Relaxed structures from a DFT study of Se on N's site at the prismatic stacking fault on (11-20) in GaN (P63mc)

They can include metastable forms and reference structures, such as a clean host or a free molecule. Learned potentials proposed many of the starting structures, and made any amorphous part.

A guest at one site (Ga120N119Se, charge +1), relaxed in r2SCAN:
240
Lattice="10.3685 0 0 0 11.0286 0 -2.5921 0 24.0629" pbc="T T T"
Ga -0.003 0.925 0.719
N 3.232 0.924 0.715
Ga 5.184 0.925 0.724
N 8.415 0.924 0.726
N 0.638 4.605 0.72
Ga 2.59 4.607 0.712
N 5.823 4.605 0.723
Ga 7.775 4.604 0.721
Ga -0.002 6.441 0.722
N 3.231 6.442 0.724
Ga 5.183 6.441 0.724
N 8.415 6.44 0.728
N 0.639 10.118 0.725
Ga 2.591 10.118 0.721
N 5.823 10.118 0.728
Ga 7.775 10.116 0.725
N 0.637 1.852 2.308
Ga 2.589 1.855 2.284
N 5.824 1.852 2.311
Ga 7.775 1.851 2.305
Ga -0.004 3.688 2.305
N 3.231 3.69 2.303
Ga 5.183 3.689 2.306
N 8.414 3.687 2.314
N 0.637 7.365 2.313
Ga 2.59 7.368 2.304
N 5.822 7.365 2.315
Ga 7.774 7.363 2.311
Ga -0.003 9.2 2.311
N 3.23 9.203 2.317
Ga 5.183 9.2 2.314
N 8.414 9.2 2.319
Ga -0.007 0.931 3.886
N 3.235 0.933 3.867
Ga 5.186 0.931 3.89
N 8.411 0.932 3.9
N 0.635 4.611 3.897
Ga 2.587 4.623 3.874
N 5.821 4.612 3.898
Ga 7.773 4.611 3.895
Ga -0.005 6.447 3.897
Ga 5.182 6.45 3.9
N 8.412 6.447 3.907
N 3.228 6.458 3.902
N 0.635 10.124 3.906
Ga 2.588 10.13 3.894
N 5.821 10.123 3.909
Ga 7.773 10.123 3.9
Ga 2.59 1.869 5.41
N 0.639 1.852 5.484
N 5.815 1.855 5.489
Ga 7.766 1.857 5.476
Ga -0.008 3.692 5.48
N 3.225 3.707 5.468
Ga 5.18 3.696 5.48
N 8.41 3.691 5.494
N 0.634 7.369 5.494
Ga 2.586 7.401 5.473
N 5.821 7.372 5.496
Ga 7.772 7.371 5.489
Ga -0.006 9.202 5.488
N 3.227 9.232 5.502
Ga 5.179 9.206 5.493
N 8.41 9.208 5.501
Ga -0.034 0.902 7.037
N 3.233 0.951 7.016
Ga 2.582 4.704 7.006
Ga 5.196 0.928 7.071
N 8.406 0.925 7.063
N 0.632 4.614 7.071
N 5.818 4.613 7.074
Ga 7.765 4.627 7.067
Ga -0.015 6.447 7.075
N 3.234 6.513 7.068
Ga 5.183 6.45 7.077
N 8.406 6.459 7.088
N 0.637 10.112 7.094
Ga 2.582 10.142 7.088
N 5.808 10.116 7.101
Ga 7.761 10.123 7.08
Ga 2.452 2.053 8.343
N 0.573 1.855 8.634
N 5.905 1.865 8.631
N 3.232 3.789 8.572
Ga 7.849 1.879 8.651
Ga -0.024 3.71 8.671
Ga 5.186 3.678 8.659
N 8.418 3.714 8.665
N 0.646 7.353 8.679
Ga 2.59 7.375 8.683
N 5.822 7.362 8.683
Ga 7.769 7.368 8.689
Ga -0.005 9.172 8.674
N 3.233 9.226 8.706
Ga 5.184 9.189 8.697
N 8.426 9.194 8.667
N 0.655 4.537 10.238
N 5.821 4.534 10.235
Ga 2.595 4.583 10.218
Ga 7.766 4.585 10.24
Ga -0.001 6.448 10.244
Ga 5.183 6.449 10.243
N 3.239 6.502 10.249
N 8.424 6.493 10.249
Ga 0.023 0.931 10.253
Ga 5.58 0.95 10.254
N 8.434 0.967 10.252
N 0.63 10.038 10.266
Ga 2.539 9.954 10.317
N 5.876 10.039 10.262
Ga 7.826 10.053 10.254
Se 3.276 1.397 10.392
N 3.234 4.525 12.084
N 8.423 4.522 12.086
Ga -0.001 4.566 12.093
Ga 5.176 4.569 12.093
Ga 2.587 6.421 12.106
Ga 7.776 6.436 12.102
N 0.645 6.478 12.096
N 5.833 6.476 12.092
Ga -0.032 10.038 12.127
N 3.234 10.003 12.132
N 8.421 10.008 12.104
Ga 5.202 10.094 12.113
N 0.568 0.912 12.167
N 5.92 0.934 12.154
Ga 7.855 0.894 12.155
Ga 2.442 0.755 12.466
Ga 5.195 1.838 13.677
N 8.416 1.832 13.706
Ga -0.03 1.86 13.717
Ga 2.589 3.642 13.653
N 0.644 3.666 13.658
N 5.816 3.667 13.656
Ga 7.762 3.654 13.651
Ga -0.011 7.339 13.664
N 3.238 7.301 13.675
Ga 5.182 7.344 13.657
N 8.415 7.327 13.669
Ga 2.586 9.098 13.711
Ga 7.757 9.143 13.672
N 0.645 9.165 13.682
N 5.814 9.176 13.671
N 3.243 1.811 13.785
N 8.408 4.572 15.244
N 8.407 10.086 15.249
N 0.637 0.907 15.279
N 5.815 0.909 15.268
Ga 7.762 0.891 15.284
Ga -0.01 4.59 15.259
N 3.224 4.562 15.251
Ga 5.174 4.59 15.258
N 0.633 6.421 15.254
Ga 2.583 6.39 15.272
N 5.817 6.423 15.25
Ga 7.766 6.404 15.263
Ga -0.012 10.102 15.272
N 3.222 10.08 15.266
Ga 5.176 10.103 15.27
Ga 2.586 0.89 15.366
N 0.634 3.665 16.84
N 5.82 3.668 16.839
Ga 7.772 3.663 16.845
Ga -0.006 7.339 16.848
N 3.227 7.331 16.842
Ga 5.18 7.34 16.846
N 8.411 7.337 16.838
N 0.634 9.177 16.848
N 5.819 9.178 16.845
Ga -0.009 1.83 16.869
N 3.235 1.831 16.899
Ga 5.186 1.832 16.864
N 8.41 1.825 16.852
Ga 2.587 3.663 16.856
Ga 2.586 9.164 16.866
Ga 7.772 9.173 16.851
N 0.636 0.907 18.445
N 5.823 0.908 18.444
Ga 7.773 0.907 18.447
N -1.956 4.587 18.428
Ga -0.004 4.589 18.435
N 3.229 4.588 18.435
Ga 5.182 4.589 18.435
N 0.637 6.424 18.433
Ga 2.589 6.421 18.442
N 5.821 6.425 18.433
Ga 7.773 6.423 18.436
N -1.956 10.099 18.432
Ga -0.005 10.1 18.442
N 3.229 10.098 18.44
Ga 5.182 10.101 18.441
Ga 2.588 0.905 18.474
N -1.954 1.835 20.025
Ga -0.004 1.835 20.031
N 3.232 1.836 20.041
Ga 5.184 1.835 20.031
N 0.638 3.671 20.02
Ga 2.591 3.671 20.029
N 5.822 3.671 20.021
Ga 7.774 3.671 20.023
N -1.954 7.348 20.019
Ga -0.003 7.347 20.024
N 3.231 7.347 20.023
Ga 5.183 7.348 20.024
N 0.638 9.183 20.026
Ga 2.59 9.181 20.033
N 5.822 9.184 20.026
Ga 7.774 9.183 20.027
N 0.639 0.915 21.613
Ga 2.591 0.916 21.624
N 5.824 0.916 21.616
Ga 7.775 0.917 21.614
N -1.954 4.596 21.607
Ga -0.002 4.596 21.607
N 3.231 4.597 21.611
Ga 5.183 4.596 21.61
N 0.639 6.432 21.611
Ga 2.591 6.432 21.614
N 5.823 6.431 21.613
Ga 7.775 6.432 21.611
N -1.954 10.109 21.61
Ga -0.002 10.109 21.613
N 3.231 10.109 21.615
Ga 5.183 10.109 21.614
N -1.953 1.844 23.198
Ga -0.002 1.843 23.193
N 3.232 1.844 23.204
Ga 5.184 1.842 23.2
N 0.639 3.679 23.195
Ga 2.591 3.68 23.199
N 5.823 3.678 23.2
Ga 7.775 3.68 23.196
N -1.953 7.357 23.197
Ga -0.001 7.357 23.196
N 3.231 7.357 23.2
Ga 5.183 7.356 23.199
N 0.639 9.192 23.202
Ga 2.591 9.192 23.203
N 5.823 9.192 23.204
Ga 7.775 9.192 23.2

A guest at one site (Ga120N119Se, charge +1), relaxed in r2SCAN:
240
Lattice="10.3685 0 0 0 11.0286 0 -2.5921 0 24.0629" pbc="T T T"
Ga -0.004 0.918 0.714
N 3.23 0.917 0.715
Ga 5.182 0.918 0.717
N 8.413 0.919 0.721
N 0.637 4.599 0.715
Ga 2.588 4.6 0.692
N 5.823 4.599 0.719
Ga 7.774 4.599 0.712
Ga -0.004 6.435 0.715
N 3.23 6.434 0.714
Ga 5.182 6.435 0.717
N 8.414 6.434 0.723
N 0.637 10.112 0.722
Ga 2.589 10.112 0.711
N 5.822 10.112 0.725
Ga 7.774 10.111 0.719
N 0.634 1.839 2.309
Ga 2.587 1.837 2.292
N 5.82 1.837 2.314
Ga 7.772 1.838 2.303
Ga -0.009 3.674 2.291
N 3.233 3.669 2.27
Ga 5.184 3.673 2.296
N 8.41 3.675 2.305
N 0.635 7.353 2.311
Ga 2.587 7.359 2.29
N 5.82 7.354 2.312
Ga 7.772 7.354 2.306
Ga -0.006 9.19 2.304
N 3.228 9.193 2.304
Ga 5.181 9.191 2.306
N 8.412 9.19 2.313
Ga 2.587 4.594 3.82
Ga -0.008 0.914 3.888
N 3.225 0.926 3.891
Ga 5.176 0.916 3.894
N 8.408 0.92 3.9
N 0.636 4.592 3.888
N 5.815 4.592 3.895
Ga 7.766 4.596 3.882
Ga -0.009 6.43 3.89
N 3.225 6.43 3.881
Ga 5.18 6.431 3.89
N 8.409 6.431 3.904
N 0.633 10.109 3.901
Ga 2.585 10.122 3.877
N 5.819 10.11 3.903
Ga 7.77 10.111 3.895
N 3.225 3.679 5.422
Ga 2.586 7.391 5.438
N 0.634 1.828 5.495
Ga 2.582 1.83 5.478
N 5.803 1.831 5.503
Ga 7.758 1.831 5.483
Ga -0.027 3.653 5.45
Ga 5.19 3.674 5.482
N 8.407 3.664 5.472
N 0.634 7.348 5.488
N 5.815 7.344 5.492
Ga 7.765 7.358 5.482
Ga -0.014 9.184 5.481
N 3.235 9.195 5.458
Ga 5.186 9.184 5.484
N 8.405 9.191 5.493
Ga 2.457 4.765 6.79
Ga -0.03 0.875 7.048
N 3.224 0.852 7.047
Ga 7.839 4.624 7.045
N 3.225 6.492 7.045
Ga 5.185 0.888 7.082
N 8.407 0.906 7.066
N 0.568 4.601 7.051
N 5.892 4.6 7.051
Ga 5.187 6.419 7.075
Ga -0.032 6.458 7.08
N 8.405 6.466 7.092
Ga 2.583 10.049 7.052
N 0.633 10.079 7.088
N 5.813 10.082 7.093
Ga 7.762 10.101 7.083
Ga 2.466 1.496 8.679
N 0.58 1.78 8.675
N 5.901 1.771 8.676
Ga 7.845 1.804 8.687
Ga 0.015 3.65 8.687
Ga 5.598 3.649 8.69
Se 3.276 3.662 8.673
N 8.422 3.677 8.677
N 0.642 7.336 8.68
N 5.813 7.33 8.679
Ga 2.583 7.355 8.689
Ga 7.76 7.372 8.697
Ga -0.008 9.166 8.694
N 3.231 9.173 8.672
Ga 5.176 9.16 8.693
N 8.416 9.193 8.68
Ga 5.2 0.901 10.24
Ga -0.018 0.897 10.275
N 3.252 0.867 10.254
N 8.429 0.952 10.265
N 0.571 4.557 10.28
N 5.919 4.569 10.288
Ga 7.86 4.608 10.281
Ga -0.016 6.493 10.27
Ga 5.184 6.457 10.263
N 8.426 6.525 10.268
N 3.23 6.555 10.304
N 0.653 10.019 10.264
Ga 2.599 9.995 10.292
N 5.835 10.024 10.257
Ga 7.775 10.071 10.26
Ga 2.452 4.727 10.5
Ga 2.592 0.9 12.112
Ga 7.77 0.925 12.113
N 0.655 0.963 12.102
N 5.826 0.97 12.091
Ga 5.206 4.606 12.13
N 8.426 4.576 12.136
N 0.664 6.518 12.111
N 5.825 6.515 12.111
Ga 7.763 6.478 12.122
N 3.245 10.021 12.13
N 8.426 10.046 12.107
Ga -0.002 10.08 12.122
Ga 5.188 10.083 12.116
Ga -0.024 4.619 12.161
N 3.259 4.628 12.207
Ga 2.61 6.566 12.184
N 3.232 1.839 13.654
N 8.42 1.838 13.66
Ga -0.003 1.859 13.654
Ga 5.178 1.859 13.651
N 0.645 3.685 13.679
Ga 2.587 3.667 13.7
N 5.827 3.684 13.675
Ga 7.769 3.661 13.673
Ga -0.009 7.383 13.681
N 3.251 7.391 13.742
Ga 5.191 7.388 13.686
N 8.42 7.359 13.682
N 0.644 9.202 13.687
Ga 2.586 9.198 13.71
N 5.835 9.207 13.682
Ga 7.775 9.182 13.674
N 0.635 0.938 15.248
N 5.82 0.94 15.245
Ga 2.585 0.926 15.265
Ga 7.77 0.918 15.259
Ga -0.008 4.61 15.274
N 3.229 4.594 15.28
Ga 5.178 4.611 15.271
N 8.412 4.591 15.257
N 0.635 6.443 15.258
Ga 2.585 6.425 15.295
N 5.824 6.443 15.261
Ga 7.772 6.425 15.27
Ga -0.009 10.135 15.271
N 3.232 10.129 15.276
Ga 5.181 10.136 15.269
N 8.412 10.115 15.257
Ga -0.003 1.848 16.845
N 3.23 1.847 16.844
Ga 5.183 1.849 16.844
N 8.414 1.843 16.839
N 0.638 3.683 16.847
N 5.823 3.684 16.845
N 8.415 7.358 16.844
N 0.638 9.2 16.843
N 5.822 9.2 16.843
Ga 7.774 9.195 16.849
Ga 2.59 3.679 16.865
Ga 7.774 3.678 16.851
Ga -0.003 7.364 16.851
N 3.231 7.362 16.859
Ga 5.183 7.363 16.853
Ga 2.591 9.198 16.859
N 0.639 0.925 18.428
Ga 2.591 0.924 18.436
N 5.823 0.925 18.429
Ga 7.775 0.923 18.432
N -1.954 4.602 18.433
Ga -0.003 4.604 18.436
N 3.232 4.604 18.443
Ga 5.183 4.604 18.438
N 0.639 6.439 18.433
Ga 2.591 6.439 18.446
N 5.824 6.439 18.435
Ga 7.775 6.438 18.436
N -1.953 10.116 18.433
Ga -0.002 10.118 18.436
N 3.232 10.118 18.44
Ga 5.183 10.118 18.437
N -1.953 1.844 20.018
Ga -0.001 1.844 20.018
N 3.231 1.844 20.021
Ga 5.183 1.844 20.02
N 0.64 3.679 20.016
Ga 2.591 3.68 20.026
N 5.824 3.679 20.02
Ga 7.775 3.679 20.02
N -1.953 7.359 20.021
Ga -0.001 7.36 20.021
N 3.232 7.361 20.028
Ga 5.184 7.359 20.024
N 0.639 9.195 20.019
Ga 2.591 9.195 20.026
N 5.824 9.195 20.021
Ga 7.775 9.195 20.021
N 0.639 0.921 21.604
Ga 2.591 0.922 21.607
N 5.823 0.922 21.607
Ga 7.775 0.922 21.605
N -1.953 4.601 21.606
Ga -0.002 4.6 21.6
N 3.232 4.601 21.611
Ga 5.183 4.6 21.607
N 0.639 6.435 21.605
Ga 2.591 6.437 21.611
N 5.824 6.436 21.61
Ga 7.775 6.436 21.607
N -1.953 10.115 21.609
Ga -0.001 10.115 21.605
N 3.232 10.116 21.612
Ga 5.183 10.115 21.609
N -1.954 1.842 23.195
Ga -0.002 1.841 23.188
N 3.231 1.842 23.198
Ga 5.182 1.841 23.193
N 0.64 3.675 23.183
Ga 2.591 3.678 23.192
N 5.823 3.677 23.194
Ga 7.773 3.677 23.188
N -1.954 7.357 23.196
Ga -0.002 7.358 23.188
N 3.231 7.357 23.199
Ga 5.183 7.357 23.195
N 0.639 9.192 23.192
Ga 2.591 9.193 23.195
N 5.823 9.192 23.198
Ga 7.774 9.193 23.193

A guest at one site (Ga120N119Se, charge +1), relaxed in r2SCAN:
240
Lattice="10.3685 0 0 0 11.0286 0 -2.5921 0 24.0629" pbc="T T T"
Ga -0.008 0.92 0.701
N 3.234 0.915 0.679
Ga 5.185 0.919 0.705
N 8.411 0.921 0.714
N 0.636 4.6 0.717
Ga 2.588 4.605 0.698
N 5.821 4.601 0.719
Ga 7.773 4.6 0.713
Ga -0.005 6.436 0.712
N 3.229 6.44 0.714
Ga 5.182 6.438 0.715
N 8.413 6.436 0.722
N 0.635 10.114 0.718
Ga 2.588 10.112 0.703
N 5.821 10.112 0.723
Ga 7.773 10.112 0.713
Ga 2.588 1.843 2.229
N 0.637 1.84 2.297
N 5.817 1.841 2.304
Ga 7.767 1.843 2.291
Ga -0.008 3.678 2.297
N 3.226 3.678 2.291
Ga 5.181 3.679 2.298
N 8.41 3.677 2.311
N 0.634 7.358 2.309
Ga 2.586 7.37 2.287
N 5.82 7.359 2.311
Ga 7.771 7.358 2.303
Ga -0.007 9.192 2.299
N 3.226 9.203 2.305
Ga 5.177 9.194 2.304
N 8.409 9.195 2.312
N 3.227 0.928 3.828
Ga 2.586 4.641 3.845
Ga -0.026 0.904 3.861
Ga 5.191 0.925 3.892
N 8.408 0.911 3.88
N 0.635 4.601 3.892
N 5.816 4.596 3.897
Ga 7.766 4.605 3.888
Ga -0.014 6.436 3.889
N 3.235 6.447 3.869
Ga 5.186 6.436 3.893
N 8.406 6.438 3.9
N 0.636 10.107 3.904
Ga 2.584 10.109 3.892
N 5.804 10.111 3.912
Ga 7.759 10.107 3.894
Ga 2.466 2.006 5.204
N 0.57 1.857 5.462
N 5.893 1.857 5.463
Ga 7.844 1.863 5.461
Ga -0.027 3.716 5.489
N 3.225 3.743 5.454
Ga 5.19 3.68 5.487
N 8.407 3.711 5.499
N 0.634 7.335 5.497
Ga 2.586 7.298 5.467
N 5.813 7.338 5.503
Ga 7.764 7.343 5.494
N 3.226 9.134 5.471
Ga -0.026 9.164 5.465
Ga 5.19 9.178 5.5
N 8.408 9.179 5.48
Ga 0.019 0.911 7.093
Se 3.248 0.949 7.115
Ga 5.581 0.907 7.093
N 8.418 0.931 7.097
N 0.632 4.586 7.095
Ga 2.578 4.604 7.088
N 5.802 4.579 7.096
Ga 7.755 4.616 7.091
Ga -0.012 6.426 7.092
N 3.218 6.436 7.098
Ga 5.171 6.419 7.093
N 8.405 6.446 7.097
Ga 2.465 9.796 7.09
N 0.568 10.056 7.097
N 5.894 10.053 7.097
Ga 7.844 10.077 7.093
N 0.581 1.858 8.728
N 5.9 1.858 8.724
Ga 7.84 1.881 8.735
Ga -0.028 3.704 8.705
Ga 5.191 3.666 8.709
N 8.416 3.714 8.686
N 3.238 3.753 8.727
N 0.644 7.334 8.69
Ga 2.587 7.322 8.73
N 5.824 7.338 8.684
Ga 7.766 7.359 8.704
Ga -0.024 9.148 8.735
N 3.236 9.144 8.715
Ga 5.191 9.164 8.698
N 8.418 9.182 8.708
Ga 2.459 2.046 9.027
N 5.821 10.06 10.249
Ga -0.024 0.917 10.29
Ga 5.205 0.945 10.268
N 3.254 0.996 10.342
N 8.424 0.963 10.275
N 0.66 4.547 10.261
N 5.834 4.545 10.262
Ga 7.772 4.592 10.265
Ga 2.6 4.653 10.292
Ga -0.005 6.453 10.268
N 3.256 6.519 10.297
Ga 5.196 6.457 10.268
N 8.426 6.495 10.261
N 0.656 10.052 10.258
Ga 2.593 10.091 10.267
Ga 7.765 10.089 10.264
Ga 7.777 0.922 12.128
N 0.654 0.96 12.118
N 5.839 0.967 12.111
N 8.432 4.539 12.102
Ga 0.003 4.582 12.116
N 3.247 4.553 12.123
Ga 5.188 4.587 12.119
N 0.653 6.493 12.108
Ga 2.594 6.465 12.145
N 5.842 6.493 12.108
Ga 7.782 6.45 12.118
N 3.244 10.032 12.108
N 8.427 10.042 12.102
Ga 0.001 10.08 12.121
Ga 5.185 10.09 12.114
Ga 2.595 0.902 12.172
N 3.242 1.834 13.693
N 8.423 1.833 13.672
Ga -0.004 1.855 13.666
Ga 5.185 1.857 13.665
N 0.647 3.677 13.668
Ga 2.59 3.657 13.668
N 5.832 3.679 13.669
Ga 7.775 3.657 13.658
N 8.423 7.347 13.674
Ga -0.005 7.368 13.668
N 3.244 7.351 13.692
Ga 5.187 7.371 13.666
N 0.647 9.189 13.675
Ga 2.589 9.166 13.674
N 5.831 9.194 13.67
Ga 7.773 9.168 13.664
N 8.414 4.586 15.247
N 8.414 10.102 15.249
N 0.638 0.925 15.252
Ga 2.587 0.907 15.277
N 5.823 0.926 15.252
Ga 7.772 0.906 15.262
Ga -0.005 4.605 15.259
N 3.23 4.586 15.255
Ga 5.18 4.606 15.26
N 0.638 6.437 15.252
Ga 2.588 6.417 15.271
N 5.823 6.438 15.252
Ga 7.772 6.418 15.262
Ga -0.006 10.121 15.262
N 3.23 10.104 15.254
Ga 5.18 10.122 15.26
Ga -0.002 1.842 16.841
N 3.233 1.838 16.847
Ga 5.184 1.842 16.843
N 8.415 1.836 16.838
N 0.639 3.677 16.837
Ga 2.592 3.673 16.846
N 5.824 3.678 16.838
Ga 7.776 3.672 16.84
Ga -0.001 7.355 16.842
N 3.232 7.351 16.844
Ga 5.184 7.356 16.843
N 8.416 7.35 16.838
N 0.639 9.191 16.838
Ga 2.592 9.186 16.845
N 5.823 9.192 16.838
Ga 7.775 9.186 16.841
N 0.64 0.918 18.424
Ga 2.592 0.917 18.433
N 5.824 0.919 18.428
Ga 7.775 0.917 18.427
N -1.953 4.596 18.425
Ga -0.001 4.598 18.426
N 3.232 4.597 18.43
Ga 5.184 4.598 18.429
N 0.64 6.434 18.427
Ga 2.592 6.432 18.433
N 5.824 6.434 18.429
Ga 7.776 6.432 18.429
N -1.953 10.11 18.426
Ga -0.001 10.111 18.427
N 3.232 10.11 18.43
Ga 5.184 10.112 18.429
N -1.953 1.841 20.013
Ga -0.001 1.841 20.007
N 3.233 1.841 20.017
Ga 5.184 1.841 20.014
N 0.64 3.676 20.012
Ga 2.592 3.677 20.016
N 5.824 3.677 20.016
Ga 7.776 3.677 20.013
N -1.953 7.355 20.015
Ga -0.001 7.355 20.013
N 3.232 7.355 20.019
Ga 5.184 7.355 20.016
N 0.64 9.19 20.014
Ga 2.592 9.19 20.017
N 5.824 9.191 20.016
Ga 7.776 9.19 20.014
N 0.64 0.918 21.591
Ga 2.592 0.92 21.6
N 5.823 0.919 21.603
Ga 7.774 0.92 21.596
N -1.953 4.599 21.602
Ga -0.001 4.6 21.594
N 3.232 4.599 21.604
Ga 5.183 4.599 21.601
N 0.64 6.434 21.601
Ga 2.592 6.435 21.603
N 5.823 6.434 21.606
Ga 7.775 6.435 21.601
N -1.953 10.113 21.604
Ga -0.001 10.112 21.597
N 3.231 10.113 21.606
Ga 5.183 10.112 21.602
N -1.955 1.843 23.186
Ga -0.003 1.844 23.163
N 3.232 1.844 23.19
Ga 5.182 1.843 23.183
N 0.638 3.679 23.185
Ga 2.591 3.679 23.187
N 5.822 3.679 23.194
Ga 7.773 3.68 23.185
N -1.954 7.356 23.193
Ga -0.002 7.356 23.182
N 3.231 7.356 23.195
Ga 5.182 7.355 23.19
N 0.638 9.19 23.189
Ga 2.591 9.191 23.19
N 5.822 9.191 23.194
Ga 7.773 9.191 23.187

A guest at one site (Ga120N119Se, charge +1), relaxed in r2SCAN:
240
Lattice="10.3685 0 0 0 11.0286 0 -2.5921 0 24.0629" pbc="T T T"
Ga 2.589 4.597 0.638
Ga -0.006 0.919 0.707
N 3.226 0.929 0.713
Ga 5.178 0.92 0.713
N 8.41 0.921 0.72
N 0.637 4.595 0.706
N 5.817 4.596 0.713
Ga 7.767 4.598 0.701
Ga -0.007 6.433 0.707
N 3.227 6.432 0.699
Ga 5.181 6.434 0.708
N 8.411 6.432 0.72
N 0.634 10.113 0.718
Ga 2.586 10.125 0.696
N 5.821 10.114 0.72
Ga 7.772 10.113 0.712
N 3.228 3.68 2.237
N 0.636 1.833 2.313
Ga 2.585 1.832 2.301
N 5.805 1.837 2.322
Ga 7.76 1.831 2.303
Ga -0.026 3.658 2.27
Ga 5.191 3.68 2.301
N 8.409 3.664 2.289
N 0.635 7.355 2.303
Ga 2.587 7.393 2.255
N 5.817 7.351 2.308
Ga 7.766 7.358 2.298
Ga -0.013 9.19 2.297
N 3.236 9.198 2.277
Ga 5.187 9.19 2.301
N 8.406 9.191 2.309
Ga 2.465 4.759 3.611
Ga -0.026 0.889 3.873
N 3.226 0.853 3.876
Ga 5.19 0.903 3.908
N 8.408 0.902 3.886
N 0.57 4.612 3.87
N 5.894 4.612 3.87
Ga 7.845 4.615 3.869
Ga 5.19 6.434 3.896
Ga -0.026 6.471 3.9
N 3.226 6.493 3.863
N 8.408 6.462 3.907
Ga 2.586 10.046 3.875
N 0.634 10.089 3.904
N 5.814 10.092 3.91
Ga 7.765 10.094 3.903
Ga 2.467 1.5 5.504
N 0.57 1.784 5.507
N 5.894 1.782 5.507
Ga 7.846 1.792 5.505
Ga 0.021 3.671 5.507
Se 3.254 3.683 5.512
Ga 5.59 3.669 5.506
N 8.418 3.678 5.508
N 0.634 7.342 5.507
Ga 2.583 7.344 5.507
N 5.803 7.335 5.508
Ga 7.759 7.359 5.506
Ga -0.009 9.185 5.505
N 3.22 9.179 5.506
Ga 5.175 9.179 5.506
N 8.406 9.193 5.507
Ga -0.028 0.877 7.132
N 3.226 0.857 7.131
Ga 5.188 0.892 7.097
N 8.408 0.907 7.123
N 0.569 4.605 7.143
N 5.894 4.605 7.142
Ga 7.843 4.626 7.139
Ga 5.188 6.423 7.112
Ga -0.03 6.461 7.107
N 8.407 6.47 7.105
N 0.634 10.08 7.107
Ga 2.584 10.053 7.131
N 5.814 10.084 7.101
Ga 7.762 10.103 7.104
N 3.226 6.502 7.15
Ga 2.46 4.775 7.404
N 0.647 1.827 8.686
Ga 2.586 1.847 8.709
N 5.815 1.832 8.679
Ga 7.76 1.848 8.711
Ga -0.025 3.637 8.748
Ga 5.193 3.661 8.716
N 8.418 3.668 8.714
N 0.647 7.348 8.701
N 5.827 7.345 8.698
Ga 7.768 7.375 8.72
Ga -0.011 9.17 8.72
N 3.247 9.202 8.726
Ga 5.189 9.172 8.716
N 8.417 9.195 8.694
N 3.238 3.682 8.766
Ga 2.589 7.41 8.767
Ga 0.002 0.933 10.263
Ga 5.186 0.937 10.259
N 3.246 0.986 10.262
N 8.43 0.978 10.257
N 0.658 4.531 10.274
N 5.836 4.538 10.268
Ga 2.597 4.558 10.342
Ga 7.775 4.578 10.274
Ga 0.003 6.444 10.266
Ga 5.187 6.447 10.267
N 3.245 6.479 10.278
N 8.432 6.483 10.257
N 0.654 10.057 10.259
Ga 2.594 10.113 10.274
N 5.841 10.061 10.258
Ga 7.781 10.099 10.262
Ga 2.597 0.945 12.118
Ga 7.781 0.939 12.111
N 0.656 0.981 12.101
N 5.84 0.983 12.099
N 8.43 4.544 12.11
Ga 0 4.586 12.126
N 3.257 4.555 12.148
Ga 5.197 4.588 12.126
N 0.656 6.493 12.106
Ga 2.597 6.463 12.13
N 5.843 6.495 12.105
Ga 7.783 6.454 12.113
Ga 0.005 10.1 12.113
N 3.249 10.066 12.109
Ga 5.191 10.103 12.112
N 8.433 10.059 12.102
N 3.242 1.84 13.674
N 8.425 1.837 13.667
Ga -0.001 1.86 13.658
Ga 5.185 1.862 13.658
N 0.649 3.682 13.674
Ga 2.59 3.66 13.682
N 5.836 3.683 13.676
Ga 7.777 3.66 13.663
Ga -0.001 7.378 13.659
N 3.243 7.362 13.678
Ga 5.186 7.379 13.659
N 8.426 7.355 13.668
N 0.65 9.2 13.667
Ga 2.593 9.183 13.662
N 5.834 9.201 13.667
Ga 7.777 9.177 13.656
N 0.639 0.93 15.246
N 5.824 0.931 15.246
N 8.416 4.594 15.249
N 0.64 6.445 15.246
N 5.824 6.446 15.247
N 8.416 10.107 15.246
Ga 2.589 0.911 15.259
Ga 7.773 0.91 15.254
Ga -0.004 4.613 15.257
N 3.233 4.597 15.26
Ga 5.182 4.613 15.26
Ga 2.589 6.428 15.261
Ga 7.773 6.426 15.254
Ga -0.004 10.127 15.254
N 3.232 10.109 15.251
Ga 5.182 10.127 15.255
Ga 0 1.846 16.835
N 3.232 1.841 16.838
Ga 5.185 1.846 16.837
N 8.416 1.84 16.834
N 0.641 3.681 16.832
Ga 2.592 3.677 16.844
N 5.825 3.682 16.837
Ga 7.776 3.676 16.836
Ga 0 7.361 16.835
N 3.233 7.357 16.839
Ga 5.185 7.361 16.837
N 8.416 7.355 16.834
N 0.64 9.197 16.833
Ga 2.593 9.192 16.839
N 5.825 9.197 16.835
Ga 7.776 9.191 16.836
N 0.64 0.922 18.422
Ga 2.592 0.921 18.425
N 5.824 0.923 18.425
Ga 7.776 0.921 18.422
N -1.952 4.6 18.423
Ga -0.001 4.602 18.417
N 3.233 4.601 18.428
Ga 5.185 4.602 18.424
N 0.64 6.437 18.421
Ga 2.592 6.436 18.425
N 5.824 6.438 18.425
Ga 7.776 6.436 18.422
N -1.952 10.113 18.424
Ga 0 10.116 18.421
N 3.233 10.114 18.426
Ga 5.184 10.116 18.424
N -1.953 1.842 20.012
Ga 0 1.842 20.006
N 3.232 1.842 20.015
Ga 5.184 1.842 20.011
N 0.641 3.677 20
Ga 2.593 3.678 20.009
N 5.824 3.678 20.011
Ga 7.775 3.678 20.005
N -1.953 7.358 20.011
Ga -0.001 7.359 20.004
N 3.232 7.358 20.014
Ga 5.184 7.358 20.01
N 0.64 9.193 20.009
Ga 2.592 9.193 20.011
N 5.824 9.194 20.013
Ga 7.775 9.193 20.009
N 0.639 0.919 21.597
Ga 2.591 0.92 21.598
N 5.823 0.92 21.603
Ga 7.774 0.92 21.595
N -1.954 4.601 21.596
Ga -0.003 4.602 21.573
N 3.232 4.601 21.6
Ga 5.183 4.6 21.593
N 0.639 6.436 21.593
Ga 2.592 6.437 21.596
N 5.823 6.436 21.602
Ga 7.774 6.437 21.594
N -1.954 10.113 21.602
Ga -0.002 10.113 21.59
N 3.231 10.113 21.604
Ga 5.183 10.113 21.598
N -1.956 1.841 23.19
Ga -0.004 1.839 23.175
N 3.229 1.84 23.195
Ga 5.181 1.839 23.185
N 0.643 3.671 23.151
Ga 2.594 3.676 23.177
N 5.819 3.677 23.186
Ga 7.769 3.676 23.172
N -1.956 7.356 23.19
Ga -0.004 7.361 23.17
N 3.229 7.357 23.191
Ga 5.182 7.356 23.185
N 0.637 9.196 23.185
Ga 2.59 9.194 23.186
N 5.821 9.192 23.193
Ga 7.772 9.192 23.184
